Relaxed point defects in Ge3TeSe2 (Cm)

Each is one defect in a periodic cell, named by the atoms that it adds and removes. Nearby atoms may have rearranged, and its site needn't be the most stable one. Unless it was free, the lattice is the bulk crystal's, which may come from another functional.

Te in place of one Ge atom (Ge23Se16Te9, charge +1, atomic moments summing to 0.7 μB), loosely relaxed in r2SCAN+rVV10:
48
Lattice="-5.8179 5.99 -7.1284 -5.8179 -5.99 -7.1284 -8.0602 5.99 7.0704" pbc="T T T"
Ge -10.434 2.085 -10.679
Se -8.256 -1.977 -9.503
Se -8.148 1.952 -9.385
Te -11.61 0.003 -9.276
Se -11.595 4.025 -9.319
Ge -9.492 -0.016 -7.16
Ge -16.19 3.928 -7.18
Ge -9.277 3.894 -7.166
Ge -12.721 2.099 -7.149
Ge -12.882 5.973 -7.139
Te -6.001 -2.025 -7.038
Se -6.948 3.999 -5.879
Se -10.436 -1.986 -5.756
Se -10.424 1.963 -5.827
Se -13.884 4.02 -5.811
Te -17.355 6.02 -5.76
Se -7.059 -4.202 -5.702
Te -7.011 0.163 -5.661
Te -10.428 5.96 -5.705
Ge -15.029 2.08 -3.672
Ge -15.214 5.973 -3.683
Ge -11.538 3.882 -3.579
Ge -4.675 3.923 -3.625
Ge -8.247 6.037 -3.609
Ge -8.068 -2.063 -3.536
Ge -11.696 -0.016 -3.541
Ge -4.791 -0.026 -3.545
Ge -8.047 2.079 -3.516
Ge -11.55 8.086 -3.511
Se -12.73 1.974 -2.276
Se -9.2 4.01 -2.288
Te -2.308 0.016 -2.158
Se -5.772 1.973 -2.219
Se -9.219 7.973 -2.24
Se -12.622 9.982 -2.171
Te -9.217 0.029 -2.128
Te -12.716 5.941 -2.139
Ge -13.77 8.139 -0.119
Ge -0.144 -0.034 -0.04
Ge -3.49 2.03 0.015
Ge -6.879 3.882 0.026
Ge -10.465 5.96 0.02
Ge -10.304 2.144 0.07
Se -11.512 7.97 1.268
Se -8.028 1.943 1.372
Te -8.003 6.008 1.417
Se -11.208 4.055 1.588
Ge -9.266 3.898 3.471
